Relaxed surfaces of Te6Sb3As (R3m)

Miller indices refer to the conventional cell with roughly a = 4.2 Å, c = 59.8 Å. A slab's termination, or an adsorbate's site, needn't be the most stable one. Unless it was free, the lattice is the bulk crystal's, which may come from another functional.

A (0001) slab (1 As, 3 Sb and 6 Te atoms), relaxed in r2SCAN+rVV10 with the first 4 atoms held:
10
Lattice="4.2248 0 0 -2.1124 3.6588 0 0 0 31.7738" pbc="T T F"
Sb 0 0 12.871
Te 0 2.439 14.591
Te 2.112 1.22 17.621
Sb 0 0 19.358
Te 0 0 7.151
Sb 0 2.439 8.864
Te 2.112 1.22 10.87
Te 0 2.439 21.336
As 2.112 1.22 23.133
Te 0 0 24.62

A (11-20) slab (6 As, 18 Sb and 36 Te atoms), relaxed in r2SCAN+rVV10 with the first 20 atoms held:
60
Lattice="7.3176 0 0 2.4392 20.4646 0 0 0 24.8421" pbc="T T F"
Te 7.318 0.086 11.365
Sb 2.439 1.81 11.365
Te 4.878 3.814 11.365
Sb 7.318 5.817 11.365
Te 2.439 7.538 11.365
Te 4.878 10.568 11.365
Sb 7.318 12.304 11.365
Te 2.439 14.298 11.365
As 4.878 16.079 11.365
Te 7.318 17.58 11.365
Te 3.659 0.086 13.477
Sb 6.098 1.81 13.477
Te 1.22 3.814 13.477
Sb 3.659 5.817 13.477
Te 6.098 7.538 13.477
Te 8.537 10.568 13.477
Sb 3.659 12.304 13.477
Te 6.098 14.298 13.477
As 8.537 16.079 13.477
Te 3.659 17.58 13.477
Te 7.185 0.26 7.02
Te 4.921 3.841 7.027
Te 2.671 7.444 7.031
Sb 2.211 1.828 7.14
Sb 7.648 5.901 7.139
Te 4.764 10.741 7.052
Sb 7.11 12.297 7.15
Te 2.552 14.33 7.072
Te 7.553 17.639 7.26
As 5.357 16.231 7.401
As 8.916 15.969 8.941
Sb 5.957 1.939 8.99
Te 1.257 3.849 9.017
Sb 3.888 5.735 8.979
Sb 3.565 12.412 9.048
Te 3.55 0.212 9.086
Te 6.281 7.484 9.089
Te 8.467 10.682 9.086
Te 6.253 14.31 9.07
Te 3.867 17.588 9.208
Te 7.526 17.588 15.634
Te 7.209 0.212 15.756
Te 4.916 3.849 15.825
Te 2.622 7.484 15.753
Te 4.808 10.682 15.756
Sb 7.223 12.412 15.795
Te 2.594 14.31 15.772
Sb 2.299 1.939 15.852
Sb 7.547 5.735 15.863
As 5.258 15.969 15.901
As 9.016 16.231 17.441
Te 3.895 17.639 17.582
Sb 5.87 1.828 17.702
Sb 3.99 5.901 17.704
Sb 3.451 12.297 17.692
Te 3.526 0.26 17.822
Te 1.263 3.841 17.815
Te 6.33 7.444 17.812
Te 8.423 10.741 17.79
Te 6.211 14.33 17.77

A (1 0 -1 10) slab (8 As, 24 Sb and 48 Te atoms), relaxed in r2SCAN+rVV10 with the first 20 atoms held:
80
Lattice="8.4497 0 0 0 23.8232 0 0 0 26.8672" pbc="T T F"
Te 0 14.073 13.104
Te 4.225 14.073 13.104
Te 2.112 1.947 13.232
Te 6.337 1.947 13.232
Sb 2.112 16.189 13.263
Sb 6.337 16.189 13.263
Te 0 18.526 13.29
Te 4.225 18.526 13.29
Sb 0 4.052 13.397
Sb 4.225 4.052 13.397
Te 2.112 6.398 13.419
Te 6.337 6.398 13.419
Sb 0 8.743 13.441
Sb 4.225 8.743 13.441
As 2.112 20.68 13.426
As 6.337 20.68 13.426
Te 2.112 10.846 13.608
Te 6.337 10.846 13.608
Te 0 22.594 13.705
Te 4.225 22.594 13.705
Sb 8.438 5.304 7.334
Te 6.245 7.032 7.471
Te 2.165 7.055 7.473
As 6.4 17.796 7.516
Te 0.218 19.102 7.692
Te 4.478 19.6 7.762
Te 2.106 12.098 9.953
Te 6.365 12.089 9.956
Te 6.374 16.846 9.988
Te 8.435 4.551 10.083
Te 4.203 23.764 10.096
Te 8.43 23.772 10.068
Sb 4.251 13.935 10.205
Sb 0.05 14.087 10.216
Sb 2.114 1.842 10.322
Sb 6.3 1.888 10.332
Sb 2.148 6.805 10.286
Sb 6.266 6.766 10.283
Te 2.183 16.674 10.291
As 0.303 18.632 10.301
Te 4.199 4.48 10.425
As 4.367 19.104 10.365
Te 4.216 8.955 10.535
Te 8.433 8.942 10.596
Te 2.142 20.806 10.673
Te 6.359 20.89 10.775
Te 6.35 15.876 16.142
Te 8.434 3.79 16.303
Sb 0.08 17.988 16.33
Te 2.11 15.89 16.396
Sb 4.168 17.971 16.351
Sb 2.169 5.888 16.495
Sb 6.258 5.892 16.492
As 4.35 22.597 16.501
As 8.325 22.583 16.5
Te 4.218 3.804 16.555
Sb 2.002 10.777 16.604
Sb 6.427 10.776 16.594
Te 2.119 20.306 16.574
Te 6.337 20.365 16.603
Te 2.121 0.558 16.655
Te 6.343 0.597 16.703
Te 4.214 8.264 16.696
Te 8.442 8.3 16.703
Te 4.214 12.774 16.802
Te 8.439 12.793 16.797
As 2.118 0.189 19.318
Te 4.244 17.833 19.341
Te 0.001 17.867 19.356
Sb 6.335 19.757 19.383
Sb 2.104 20.156 19.416
Te 2.114 5.856 19.497
Te 6.313 5.864 19.496
Sb 8.443 7.74 19.499
Sb 4.218 8.182 19.547
Sb 4.213 12.252 19.65
Te 0.07 22.396 19.586
Te 4.166 22.416 19.586
Te 2.108 10.427 19.8
Te 6.317 10.425 19.804

A (10-17) slab (8 As, 24 Sb and 48 Te atoms), relaxed in r2SCAN+rVV10 with the first 28 atoms held:
80
Lattice="8.4497 0 0 -2.1124 22.174 0 0 0 27.7871" pbc="T T F"
Te 2.112 0.233 11.862
Te 6.337 0.233 11.862
Sb 0 2.551 12.217
Sb 4.225 2.551 12.217
Te 0 7.875 12.639
Te 4.225 7.875 12.639
Te 2.112 4.609 12.68
Te 6.337 4.609 12.68
Sb 2.112 9.947 13.096
Sb 6.337 9.947 13.096
Te 0 12.256 13.454
Te 4.225 12.256 13.454
As 2.112 14.37 13.894
As 6.337 14.37 13.894
Te 0 16.225 14.441
Te 4.225 16.225 14.441
Te 2.112 19.436 14.423
Te 6.337 19.436 14.423
Sb 0 21.496 14.885
Sb 4.225 21.496 14.885
Te 0 1.642 15.239
Te 4.225 1.642 15.239
Sb 2.112 3.96 15.593
Sb 6.337 3.96 15.593
Te 2.112 9.283 16.015
Te 6.337 9.283 16.015
Te 0 6.018 16.056
Te 4.225 6.018 16.056
As 2.101 11.929 7.589
Te 6.347 16.352 7.733
Te 2.138 16.266 7.837
Te 4.281 13.37 7.862
Te 0.007 13.505 7.943
Sb 0.048 18.185 8.212
Sb 4.213 18.21 8.211
Te 6.348 20.837 8.453
Te 2.12 20.869 8.458
Sb 2.131 0.802 9.022
Sb 6.34 0.781 9.018
Te 2.14 6.296 9.315
Te 6.342 6.273 9.325
Te 0.006 3.023 9.415
Te 4.23 3.013 9.403
Sb 0.023 8.127 9.759
Sb 4.277 8.222 9.772
Te 2.144 10.912 10.042
Te 6.387 10.834 10.161
As 4.457 12.727 10.476
As 0.047 13.105 10.597
Te 6.357 14.841 11.132
Te -0.006 17.973 11.084
Te 4.229 17.974 11.076
Te 2.107 14.918 11.25
Sb 6.351 20.039 11.325
Sb 2.114 20.055 11.414
Sb 4.289 11.349 16.394
Sb -0.061 11.362 16.398
Te 6.336 13.622 16.956
Te 2.114 13.668 17.013
As 0.106 15.918 17.254
As 4.086 15.903 17.286
Te 2.104 17.715 17.628
Te 6.34 17.672 17.626
Te 0.01 21.034 17.698
Te 4.209 21.032 17.697
Sb -0.001 1.133 18.089
Sb 4.225 1.074 18.084
Te 2.111 3.189 18.637
Te 6.334 3.193 18.637
Sb -0.002 5.748 18.928
Sb 4.216 5.768 18.93
Te 2.106 7.648 19.403
Te -0.037 10.8 19.393
Te 4.257 10.79 19.395
Te 6.335 7.614 19.478
Sb 2.121 12.664 19.669
Sb 6.344 13.049 19.743
Te -0.048 15.29 20.219
Te 4.262 15.306 20.204
As 6.342 16.906 20.207
